Relaxed structures from a DFT study of interstitial C near the interface of SiO2 on the polar faces of 4H-SiC

They can include metastable forms and reference structures, such as a clean host or a free molecule. Learned potentials proposed many of the starting structures, and made any amorphous part.

A periodic cell (C92H8O63Si120), relaxed in r2SCAN:
283
Lattice="11.0972 0 0 -0.4268 11.089 0 -0.8096 0.6209 25.9901" pbc="T T T"
C 4.053 4.612 0.461
C 4.924 1.611 0.636
C 0.933 5.27 0.636
C 3.154 7.606 0.582
C 10.844 0.092 0.748
C 7.951 1.009 0.726
C 1.882 2.361 0.742
C 7.037 3.848 0.722
C 6.149 6.843 0.658
C 8.267 9.004 0.688
C 2.311 10.538 0.741
C 10.001 3.022 0.753
C 9.16 6.042 0.787
C 0.173 8.27 0.788
C 5.292 9.795 0.764
Si 2.695 5.822 1.056
Si 3.622 2.881 1.214
Si 5.754 5.095 1.222
Si 6.59 2.148 1.334
Si 0.591 3.556 1.346
Si 7.837 7.3 1.335
Si 4.862 8.06 1.293
Si 1.889 8.795 1.324
Si 7.022 10.293 1.263
Si 1.455 0.641 1.364
Si 8.73 4.288 1.361
Si -0.244 6.558 1.396
Si 9.975 9.48 1.364
Si 4.024 11.017 1.355
Si 9.624 1.341 1.476
C 2.634 5.798 2.952
C 5.764 5.07 3.115
C 1.468 0.654 3.247
C 6.59 2.129 3.226
C 3.622 2.884 3.151
C 0.599 3.582 3.228
C 8.733 4.328 3.235
C 7.857 7.305 3.224
C 4.851 8.004 3.181
C 1.898 8.787 3.222
C 9.993 9.507 3.249
C 7.016 10.277 3.188
C 4.029 10.999 3.242
C 9.593 1.363 3.314
C -0.257 6.553 3.255
Si 4.352 6.198 3.559
Si 3.187 1.162 3.847
Si 5.315 3.387 3.827
Si 2.321 4.11 3.771
Si 7.451 5.574 3.828
Si 1.461 7.055 3.808
Si 6.555 8.531 3.835
Si 6.164 0.408 3.854
Si 0.201 1.877 3.901
Si 8.297 2.612 3.875
Si 10.439 4.824 3.868
Si 9.561 7.793 3.873
Si 3.607 9.249 3.87
Si 0.616 10.015 3.87
Si 8.714 10.73 3.888
C 3.955 6.122 5.278
C 5.354 3.413 5.741
C 2.305 4.107 5.702
C 7.599 5.571 5.724
C 1.345 7.127 5.722
C 6.601 8.591 5.749
C 6.172 0.419 5.755
C 3.198 1.193 5.755
C 0.199 1.889 5.782
C 8.314 2.621 5.764
C 10.477 4.841 5.755
C 9.551 7.832 5.76
C 3.611 9.283 5.788
C 0.625 10.047 5.769
C 8.731 10.76 5.776
C 4.962 6.487 6.097
Si 2.525 5.87 6.331
Si 1.492 0.682 6.399
Si 9.589 1.392 6.386
Si 6.604 2.138 6.379
Si 3.632 2.934 6.371
Si 0.635 3.611 6.373
Si 8.804 4.334 6.371
Si 5.984 5.057 6.416
Si -0.29 6.596 6.37
Si 7.87 7.334 6.363
Si 1.886 8.804 6.391
Si 10.014 9.541 6.396
Si 7.032 10.302 6.405
Si 4.037 11.039 6.399
Si 4.949 8.218 6.57
C 2.768 5.884 8.234
C 7.868 7.347 8.247
C 1.492 0.69 8.293
C 9.594 1.406 8.264
C 6.599 2.141 8.27
C 3.628 2.916 8.275
C 0.659 3.643 8.257
C 8.756 4.361 8.258
C 5.781 5.117 8.29
C -0.219 6.597 8.251
C 1.908 8.818 8.286
C 10.019 9.551 8.286
C 7.028 10.306 8.306
C 4.045 11.05 8.304
C 4.914 8.154 8.411
Si 9.167 6.124 8.843
Si 7.895 0.937 8.933
Si 4.894 1.683 8.946
Si 1.927 2.423 8.924
Si 10.06 3.119 8.866
Si 7.028 3.857 8.877
Si 4.052 4.639 8.891
Si 1.059 5.369 8.908
Si 6.185 6.86 8.933
Si 3.194 7.603 8.935
Si 0.201 8.317 8.909
Si 8.306 9.065 8.918
Si 2.341 10.546 8.926
Si -0.65 11.282 8.916
Si 5.33 9.854 9.002
C 10.068 3.114 10.728
C 7.006 3.862 10.721
C 9.171 6.137 10.694
C 7.896 0.945 10.847
C 1.923 2.431 10.834
C 4.05 4.641 10.815
C 1.066 5.365 10.822
C 6.182 6.852 10.822
C 3.2 7.591 10.84
C 0.202 8.315 10.803
C 8.306 9.066 10.817
C 2.34 10.546 10.818
C -0.654 11.293 10.811
C 4.893 1.68 10.88
C 5.328 9.832 10.887
Si 8.751 4.372 11.131
Si 1.486 0.698 11.424
Si 5.783 5.112 11.409
Si -0.246 6.581 11.412
Si 7.897 7.32 11.419
Si 1.905 8.822 11.437
Si 10.025 9.563 11.416
Si 9.604 1.446 11.473
Si 6.621 2.181 11.478
Si 3.614 2.931 11.505
Si 0.621 3.643 11.467
Si 2.777 5.867 11.466
Si 4.913 8.089 11.49
Si 7.041 10.307 11.479
Si 4.029 11.033 11.511
C 8.754 4.358 12.854
C 1.489 0.701 13.283
C 5.826 5.098 13.292
C -0.272 6.554 13.316
C 7.915 7.291 13.315
C 1.889 8.819 13.311
C 10.029 9.58 13.287
C 6.632 2.194 13.412
C 0.579 3.647 13.422
C 2.795 5.879 13.373
C 4.93 8.077 13.434
C 7.039 10.302 13.364
C 4.025 11.007 13.428
C 9.598 1.473 13.454
C 3.595 2.945 13.473
Si 7.649 5.457 13.826
Si 8.369 2.898 13.911
Si 10.211 4.814 13.877
Si 4.564 6.318 13.946
Si 1.434 7.094 13.914
Si 9.611 7.836 13.874
Si 0.631 10.069 13.906
Si 6.178 0.446 13.992
Si 3.172 1.174 13.985
Si 0.239 1.897 14.012
Si 5.357 3.432 13.985
Si 6.675 8.547 13.994
Si 8.746 10.799 13.963
Si 2.259 4.217 14.056
Si 3.564 9.239 14.056
C 8.733 4.427 15.178
H 1.273 7.165 15.36
O 9.557 7.969 15.507
O 6.051 0.437 15.605
O 2.964 1.062 15.618
O 5.512 3.638 15.619
O 4.793 6.177 15.578
O 7.004 8.583 15.627
O 0.685 10.238 15.553
O 8.754 10.54 15.596
O 0.438 1.685 15.676
O 2.001 4.497 15.672
O 3.327 8.96 15.672
Si 1.54 0.571 16.245
Si 8.503 9.028 16.161
H 8.713 4.468 16.264
Si 5.184 4.927 16.547
H 10.398 1.764 17.106
Si 2.396 5.143 17.114
O 2.438 6.76 17.116
Si 3.078 8.255 17.129
Si 6.221 0.752 17.165
O 7.445 1.794 17.316
O 3.877 4.581 17.433
O 6.273 5.291 17.679
O 8.763 8.971 17.729
O 1.653 0.431 17.846
O 4.885 1.455 17.771
O 4.544 8.182 17.794
O 6.088 10.411 17.882
O 10.01 1.534 17.962
O 2.091 9.117 18.081
O 1.488 4.58 18.329
Si 8.599 2.156 18.39
O 8.714 3.777 18.525
Si 5.578 9.071 18.646
O 8.944 6.484 18.702
Si 8.388 7.989 18.953
Si 1.472 10.334 18.954
O 6.776 8.069 19.058
Si 4.551 2.219 19.166
O 2.987 2.603 19.283
Si 5.879 5.044 19.274
O 5.484 3.488 19.432
Si 8.698 5.081 19.49
Si 1.871 3.7 19.652
H 4.829 5.939 19.75
O 0.054 10.02 19.651
O 8.142 1.445 19.773
O 4.839 9.559 19.982
O 0.517 2.989 20.191
O 7.227 5.236 20.153
O 2.492 10.673 20.188
O 4.955 1.168 20.318
O 9.043 8.581 20.292
O 9.802 4.871 20.643
Si 4.047 10.765 20.684
Si 10.084 9.694 20.822
O 2.418 4.653 20.874
Si 8.654 1.163 21.274
Si -0.526 3.596 21.289
O 9.244 10.988 21.309
O 9.504 2.476 21.717
O 1.018 6.688 21.746
O -0.237 9.029 22.079
O 7.34 0.922 22.209
Si 1.631 5.244 22.169
O 4.515 10.649 22.231
O 0.398 4.206 22.494
Si 0.158 7.625 22.75
Si 5.617 11.51 23.069
O 9.91 6.795 23.169
O 2.521 5.508 23.493
O 5.213 1.557 23.827
O 1.11 7.892 24.041
O 8.766 4.431 24.063
O 4.097 3.679 24.191
O 3.917 8.161 24.231
O 6.662 8.242 24.24
O 9.751 2.013 24.295
O 5.075 5.974 24.275
O 2.367 10.1 24.296
O 8.703 10.355 24.321
O 6.156 10.646 24.309
O -0.01 11.226 24.319
O 2.612 1.567 24.355
Si 9.519 5.854 24.421
Si 3.676 5.156 24.576
Si 4.065 2.189 24.74
Si 2.423 8.546 24.731
Si 5.309 7.501 24.781
Si 7.308 9.653 24.823
Si 1.49 11.301 24.887
Si 9.622 11.61 24.873
Si 8.774 3.096 25.02
O -0.168 5.608 25.218
O 7.437 2.097 25.314
O 8.493 6.74 25.323
H 0.998 2.99 25.635
H 6.278 4.425 25.619
H -0.651 8.856 25.682
H 4.453 10.441 25.662

A periodic cell (C92H8O63Si120), relaxed in r2SCAN:
283
Lattice="11.0972 0 0 -0.4268 11.089 0 -0.8096 0.6209 25.9901" pbc="T T T"
C 4.069 4.657 0.426
C 3.177 7.664 0.54
C 4.939 1.675 0.63
C 0.954 5.31 0.625
C 6.174 6.899 0.612
C 7.974 1.061 0.728
C 7.073 3.885 0.683
C 8.286 9.047 0.677
C 5.319 9.892 0.696
C 2.328 10.585 0.732
C 10.861 0.133 0.751
C 1.899 2.405 0.752
C 10.029 3.069 0.771
C 9.184 6.084 0.792
C 0.191 8.307 0.781
Si 2.715 5.873 1.011
Si 5.787 5.132 1.147
Si 3.636 2.935 1.219
Si 4.898 8.164 1.19
Si 7.046 10.351 1.246
Si 6.606 2.2 1.337
Si 7.857 7.341 1.321
Si 1.907 8.839 1.304
Si 4.041 11.081 1.338
Si 1.471 0.684 1.367
Si 0.622 3.604 1.374
Si 8.75 4.33 1.368
Si -0.218 6.596 1.4
Si 9.992 9.518 1.361
Si 9.645 1.387 1.487
C 2.665 5.873 2.907
C 5.802 5.113 3.019
C 4.9 8.165 3.066
C 6.59 2.189 3.23
C 3.632 2.934 3.158
C 8.741 4.368 3.249
C 7.876 7.337 3.214
C 1.914 8.822 3.207
C 10.008 9.534 3.246
C 7.04 10.333 3.174
C 4.041 11.062 3.224
C 1.479 0.686 3.252
C 9.612 1.406 3.325
C 0.648 3.638 3.258
Si 4.437 6.397 3.296
C -0.224 6.582 3.266
Si 6.177 0.457 3.846
Si 3.195 1.208 3.847
Si 5.296 3.467 3.847
Si 2.402 4.197 3.831
Si 7.435 5.608 3.818
Si 1.505 7.079 3.8
Si 6.589 8.585 3.799
Si 3.618 9.322 3.826
Si 0.225 1.921 3.912
Si 8.298 2.645 3.882
Si 10.456 4.849 3.879
Si 9.585 7.814 3.872
Si 0.629 10.04 3.867
Si 8.734 10.765 3.886
C 4.274 5.772 4.878
C 6.176 0.406 5.749
C 7.409 5.581 5.743
C 1.523 7.038 5.736
C 6.583 8.552 5.72
C 3.621 9.286 5.742
C 3.189 1.166 5.758
C 0.198 1.882 5.795
C 8.299 2.623 5.771
C 5.329 3.353 5.77
C 2.307 4.098 5.768
C 10.434 4.841 5.769
C 9.585 7.795 5.763
C 0.63 10.014 5.768
C 8.726 10.745 5.774
C 4.461 6.31 6.121
Si 1.486 0.658 6.403
Si 9.579 1.384 6.388
Si 6.596 2.115 6.394
Si 3.611 2.884 6.4
Si 0.617 3.606 6.401
Si 8.721 4.351 6.376
Si -0.213 6.565 6.368
Si 7.858 7.312 6.359
Si 4.904 8.111 6.449
Si 1.919 8.777 6.381
Si 10.014 9.521 6.396
Si 7.018 10.268 6.392
Si 4.043 11.019 6.387
Si 5.769 5.013 6.499
Si 2.691 5.768 6.513
C 7.86 7.322 8.245
C 1.482 0.661 8.299
C 9.578 1.379 8.268
C 6.59 2.111 8.285
C 3.615 2.879 8.307
C 0.634 3.616 8.286
C 8.731 4.345 8.264
C -0.214 6.571 8.256
C 4.894 8.077 8.331
C 1.912 8.785 8.283
C 10.014 9.525 8.287
C 7.017 10.268 8.294
C 4.039 11.012 8.295
C 5.758 5.08 8.351
C 2.727 5.826 8.381
Si 9.16 6.104 8.843
Si 7.88 0.901 8.935
Si 1.908 2.392 8.944
Si 10.036 3.092 8.874
Si 7.016 3.827 8.9
Si 6.173 6.827 8.934
Si 0.2 8.291 8.913
Si 8.3 9.036 8.915
Si 2.334 10.514 8.925
Si -0.661 11.256 8.919
Si 4.886 1.642 8.958
Si 4.033 4.591 8.974
Si 1.025 5.33 8.968
Si 3.186 7.564 8.959
Si 5.315 9.788 8.962
C 10.048 3.082 10.738
C 6.995 3.827 10.743
C 9.159 6.109 10.698
C 7.881 0.908 10.85
C 6.168 6.822 10.827
C 0.194 8.285 10.809
C 8.297 9.034 10.816
C 2.329 10.514 10.819
C -0.666 11.264 10.816
C 4.882 1.641 10.893
C 1.907 2.401 10.854
C 4.038 4.598 10.871
C 1.038 5.33 10.868
C 3.193 7.562 10.86
C 5.313 9.783 10.862
Si 8.738 4.344 11.144
Si 1.473 0.665 11.432
Si 5.776 5.08 11.432
Si -0.264 6.555 11.434
Si 7.884 7.291 11.423
Si 1.895 8.793 11.448
Si 10.014 9.533 11.419
Si 9.588 1.413 11.478
Si 6.609 2.145 11.489
Si 3.601 2.888 11.533
Si 0.599 3.607 11.491
Si 2.76 5.835 11.492
Si 4.903 8.056 11.5
Si 7.024 10.269 11.471
Si 4.021 10.991 11.507
C 8.745 4.334 12.867
C 1.476 0.668 13.291
C 5.817 5.071 13.312
C -0.287 6.529 13.337
C 7.902 7.264 13.322
C 1.875 8.79 13.322
C 10.015 9.551 13.292
C 6.621 2.164 13.423
C 0.565 3.615 13.442
C 2.781 5.852 13.396
C 4.918 8.048 13.442
C 7.023 10.27 13.359
C 4.017 10.972 13.427
C 9.585 1.444 13.458
C 3.583 2.91 13.494
Si 7.639 5.431 13.841
Si 8.358 2.87 13.92
Si 10.199 4.786 13.895
Si 1.419 7.067 13.932
Si 9.596 7.811 13.887
Si 0.616 10.038 13.916
Si 6.167 0.414 13.995
Si 3.162 1.137 13.992
Si 0.226 1.864 14.021
Si 5.347 3.402 14.001
Si 4.553 6.291 13.961
Si 6.662 8.52 14
Si 8.73 10.771 13.96
Si 2.247 4.185 14.072
Si 3.553 9.209 14.063
C 8.722 4.399 15.191
H 1.256 7.146 15.378
O 9.538 7.949 15.519
O 6.042 0.402 15.611
O 2.958 1.017 15.623
O 5.503 3.614 15.634
O 4.784 6.156 15.592
O 6.987 8.562 15.634
O 0.667 10.206 15.563
O 8.735 10.521 15.595
O 0.431 1.654 15.683
O 1.991 4.47 15.687
O 3.317 8.936 15.68
Si 8.484 9.011 16.166
Si 1.531 0.539 16.251
H 8.701 4.439 16.276
Si 5.176 4.905 16.558
H 10.399 1.746 17.102
Si 2.389 5.123 17.124
O 2.433 6.74 17.126
Si 3.072 8.236 17.138
Si 6.213 0.738 17.166
O 7.443 1.777 17.306
O 3.869 4.561 17.446
O 6.266 5.275 17.688
O 8.744 8.968 17.735
O 4.881 1.457 17.761
O 4.538 8.168 17.804
O 6.07 10.404 17.903
O 1.226 11.503 17.851
O 10.007 1.528 17.96
O 2.086 9.098 18.092
O 1.476 4.561 18.334
Si 8.595 2.153 18.378
O 8.709 3.775 18.509
O 8.936 6.48 18.701
Si 5.566 9.058 18.661
Si 8.378 7.983 18.96
Si 1.468 10.319 18.96
O 6.767 8.059 19.072
Si 4.547 2.208 19.162
O 2.983 2.588 19.29
Si 5.876 5.031 19.285
O 5.477 3.477 19.444
Si 8.695 5.073 19.482
O 0.041 10.014 19.642
Si 1.867 3.685 19.656
O 8.136 1.459 19.767
H 4.83 5.929 19.763
O 4.825 9.535 20.001
O 0.518 2.973 20.204
O 7.229 5.221 20.156
O 2.483 10.659 20.198
O 4.955 1.147 20.302
O 9.037 8.575 20.297
O 9.806 4.864 20.629
Si 4.04 10.753 20.69
Si 10.074 9.699 20.815
O 2.415 4.652 20.865
Si 8.649 1.173 21.266
Si -0.526 3.595 21.29
O 9.23 10.992 21.295
O 9.502 2.479 21.722
O 1.015 6.7 21.725
O -0.235 9.05 22.072
O 7.332 0.944 22.195
Si 1.628 5.256 22.153
O 4.512 10.663 22.237
O 0.396 4.221 22.49
Si 0.169 7.646 22.733
Si 5.617 11.533 23.062
O 9.922 6.823 23.166
O 2.526 5.528 23.47
O 5.219 1.576 23.831
O 1.138 7.922 24.009
O 8.773 4.471 24.071
O 4.138 3.721 24.166
O 5.082 6.025 24.239
O 3.942 8.225 24.193
O 6.697 8.282 24.205
O 9.779 2.067 24.305
O 2.371 10.155 24.265
O 8.724 10.406 24.314
O 6.177 10.678 24.297
O 0.003 11.275 24.313
O 2.623 1.625 24.355
Si 9.533 5.891 24.423
Si 3.691 5.193 24.544
Si 4.081 2.239 24.736
Si 5.333 7.553 24.735
Si 2.442 8.6 24.691
Si 7.334 9.691 24.809
Si 1.503 11.354 24.877
Si 9.64 11.659 24.875
Si 8.799 3.143 25.034
O -0.156 5.636 25.215
O 7.464 2.141 25.319
O 8.518 6.783 25.329
H 1.005 3.04 25.647
H 6.342 4.428 25.584
H 4.494 10.602 25.599
H -0.644 8.884 25.675

A periodic cell (C92H8O63Si120, charge +1, net moment 1 μB), relaxed in r2SCAN:
283
Lattice="11.0972 0 0 -0.4268 11.089 0 -0.8096 0.6209 25.9901" pbc="T T T"
C 4.046 4.622 0.452
C 4.919 1.626 0.629
C 0.928 5.281 0.633
C 3.152 7.618 0.575
C 10.839 0.103 0.745
C 7.945 1.026 0.72
C 1.874 2.372 0.738
C 7.026 3.866 0.73
C 6.145 6.856 0.653
C 8.263 9.017 0.683
C 2.307 10.55 0.735
C 9.991 3.037 0.753
C 9.157 6.054 0.783
C 0.169 8.281 0.783
C 5.29 9.817 0.75
Si 2.693 5.831 1.038
Si 3.616 2.891 1.202
Si 5.738 5.111 1.213
Si 7.021 10.311 1.247
Si 6.582 2.162 1.329
Si 0.582 3.566 1.337
Si 7.835 7.313 1.324
Si 4.863 8.085 1.263
Si 1.886 8.808 1.312
Si 4.019 11.035 1.343
Si 1.448 0.651 1.356
Si 8.723 4.302 1.358
Si -0.248 6.571 1.387
Si 9.971 9.492 1.356
Si 9.619 1.354 1.47
C 2.641 5.806 2.953
C 3.613 2.893 3.147
C 5.726 5.095 3.125
C 1.462 0.66 3.244
C 6.581 2.147 3.225
C 0.59 3.592 3.225
C 8.717 4.345 3.237
C 7.856 7.313 3.22
C 4.858 8.051 3.162
C 1.898 8.795 3.216
C 9.991 9.515 3.245
C 7.017 10.299 3.178
C 4.026 11.019 3.233
C 9.587 1.377 3.311
C -0.255 6.561 3.251
Si 4.343 6.28 3.5
Si 6.162 0.423 3.848
Si 3.18 1.17 3.842
Si 5.303 3.394 3.823
Si 2.308 4.108 3.758
Si 7.43 5.588 3.825
Si 1.46 7.061 3.793
Si 6.571 8.558 3.814
Si 0.196 1.882 3.897
Si 8.289 2.623 3.873
Si 10.429 4.833 3.863
Si 9.565 7.8 3.866
Si 3.604 9.28 3.853
Si 0.613 10.02 3.865
Si 8.716 10.742 3.881
C 3.996 6.203 5.265
C 5.332 3.412 5.748
C 2.307 4.093 5.699
C 7.532 5.59 5.732
C 1.413 7.094 5.716
C 6.627 8.599 5.732
C 6.174 0.424 5.751
C 3.193 1.186 5.752
C 0.198 1.885 5.779
C 8.305 2.628 5.763
C 10.459 4.843 5.752
C 9.574 7.822 5.757
C 3.623 9.293 5.773
C 0.633 10.033 5.765
C 8.739 10.762 5.771
C 4.939 6.493 6.128
Si 1.489 0.672 6.401
Si 9.586 1.395 6.388
Si 6.6 2.136 6.385
Si 3.621 2.91 6.385
Si 0.62 3.603 6.376
Si 8.777 4.341 6.374
Si 2.539 5.804 6.374
Si -0.264 6.586 6.368
Si 7.884 7.339 6.37
Si 1.905 8.799 6.391
Si 10.021 9.539 6.397
Si 7.044 10.315 6.404
Si 4.04 11.046 6.399
Si 5.953 5.015 6.487
Si 4.982 8.273 6.544
C 2.782 5.862 8.249
C -0.207 6.59 8.246
C 7.874 7.342 8.247
C 1.492 0.681 8.291
C 9.593 1.401 8.263
C 6.599 2.134 8.273
C 3.626 2.902 8.283
C 0.659 3.636 8.256
C 8.752 4.359 8.257
C 5.779 5.101 8.329
C 1.916 8.807 8.281
C 10.023 9.545 8.283
C 7.031 10.298 8.301
C 4.048 11.041 8.3
C 4.919 8.132 8.382
Si 9.174 6.119 8.847
Si 7.897 0.93 8.939
Si 1.924 2.41 8.933
Si 10.059 3.112 8.87
Si 7.035 3.84 8.899
Si 4.052 4.614 8.928
Si 1.059 5.356 8.921
Si 6.195 6.852 8.946
Si 3.198 7.594 8.938
Si 0.206 8.311 8.912
Si 8.312 9.06 8.923
Si 2.343 10.537 8.929
Si -0.649 11.276 8.92
Si 4.896 1.67 8.957
Si 5.333 9.843 8.998
C 10.07 3.106 10.728
C 7.011 3.85 10.734
C 9.176 6.129 10.694
C 7.897 0.935 10.848
C 1.925 2.422 10.837
C 4.052 4.627 10.832
C 1.07 5.356 10.825
C 6.186 6.844 10.825
C 3.206 7.58 10.837
C 0.207 8.307 10.801
C 8.31 9.057 10.816
C 2.343 10.536 10.815
C -0.652 11.286 10.811
C 4.896 1.668 10.885
C 5.329 9.816 10.878
Si 8.757 4.364 11.141
Si 1.487 0.688 11.429
Si 5.789 5.102 11.423
Si -0.242 6.574 11.419
Si 7.902 7.312 11.426
Si 1.909 8.813 11.44
Si 10.029 9.556 11.42
Si 9.606 1.437 11.48
Si 6.624 2.169 11.491
Si 3.615 2.916 11.521
Si 0.622 3.633 11.476
Si 2.78 5.858 11.478
Si 4.917 8.079 11.499
Si 7.043 10.296 11.482
Si 4.031 11.02 11.515
C 8.759 4.351 12.861
C 1.492 0.691 13.283
C 5.83 5.09 13.299
C -0.268 6.546 13.319
C 7.919 7.283 13.316
C 1.892 8.81 13.311
C 10.032 9.571 13.287
C 6.635 2.184 13.418
C 0.582 3.639 13.424
C 2.798 5.872 13.378
C 4.933 8.068 13.435
C 7.04 10.292 13.363
C 4.029 10.995 13.427
C 9.601 1.464 13.454
C 3.597 2.935 13.479
Si 7.654 5.449 13.835
Si 8.373 2.89 13.919
Si 10.215 4.806 13.885
Si 1.436 7.087 13.92
Si 9.615 7.829 13.88
Si 0.633 10.06 13.91
Si 6.18 0.436 13.998
Si 3.175 1.162 13.99
Si 0.242 1.887 14.017
Si 5.361 3.423 13.995
Si 4.568 6.31 13.955
Si 6.679 8.539 13.999
Si 8.748 10.79 13.965
Si 2.261 4.208 14.064
Si 3.567 9.229 14.062
C 8.738 4.419 15.184
H 1.274 7.16 15.366
O 9.559 7.963 15.509
O 6.049 0.424 15.608
O 2.968 1.048 15.619
O 5.515 3.632 15.625
O 4.797 6.17 15.582
O 7.006 8.575 15.628
O 0.686 10.229 15.553
O 8.755 10.532 15.595
O 0.443 1.677 15.675
O 1.999 4.492 15.674
O 3.327 8.948 15.672
Si 1.543 0.561 16.25
Si 8.504 9.022 16.167
H 8.717 4.46 16.27
Si 5.186 4.92 16.556
H 10.406 1.763 17.12
Si 2.395 5.136 17.12
O 2.437 6.753 17.116
Si 3.08 8.247 17.135
Si 6.223 0.744 17.17
O 7.448 1.786 17.309
O 3.875 4.573 17.434
O 6.274 5.286 17.685
O 8.763 8.968 17.733
O 1.655 0.426 17.848
O 4.887 1.449 17.772
O 4.547 8.175 17.793
O 6.09 10.403 17.886
O 10.009 1.524 17.969
O 2.093 9.113 18.081
O 1.485 4.57 18.331
Si 8.598 2.154 18.387
O 8.717 3.775 18.516
Si 5.579 9.063 18.649
O 8.946 6.48 18.699
Si 8.389 7.983 18.957
Si 1.472 10.328 18.957
O 6.778 8.062 19.062
Si 4.554 2.212 19.169
O 2.99 2.597 19.287
Si 5.883 5.038 19.282
O 5.487 3.481 19.435
Si 8.701 5.076 19.485
O 0.051 10.016 19.647
Si 1.871 3.691 19.654
O 8.134 1.451 19.772
H 4.833 5.932 19.759
O 4.836 9.549 19.984
O 0.521 2.978 20.197
O 7.234 5.228 20.155
O 2.49 10.666 20.192
O 4.957 1.159 20.32
O 9.044 8.575 20.296
O 9.808 4.866 20.637
Si 4.045 10.756 20.683
Si 10.081 9.696 20.817
O 2.417 4.651 20.872
Si 8.652 1.165 21.269
Si -0.526 3.591 21.286
O 9.238 10.988 21.305
O 9.503 2.475 21.721
O 1.017 6.694 21.741
O -0.237 9.041 22.08
O 7.34 0.924 22.21
Si 1.625 5.246 22.159
O 4.513 10.643 22.233
O 0.394 4.21 22.495
Si 0.157 7.634 22.738
Si 5.614 11.512 23.059
O 9.91 6.805 23.166
O 2.515 5.515 23.488
O 5.208 1.556 23.823
O 1.107 7.897 24.038
O 8.756 4.447 24.064
O 4.106 3.69 24.189
O 3.916 8.175 24.229
O 6.665 8.249 24.238
O 9.742 2.027 24.299
O 5.075 5.984 24.274
O 2.364 10.113 24.292
O 8.702 10.365 24.32
O 6.152 10.656 24.311
O -0.015 11.241 24.315
O 2.606 1.584 24.354
Si 9.519 5.867 24.414
Si 3.674 5.166 24.559
Si 4.064 2.198 24.727
Si 2.418 8.557 24.716
Si 5.309 7.512 24.769
Si 7.307 9.664 24.814
Si 1.486 11.315 24.876
Si 9.617 11.623 24.865
Si 8.763 3.112 25.014
O -0.171 5.613 25.218
O 7.421 2.122 25.313
O 8.5 6.756 25.323
H 0.99 2.999 25.631
H 6.263 4.45 25.627
H 4.453 10.471 25.647
H -0.655 8.866 25.676
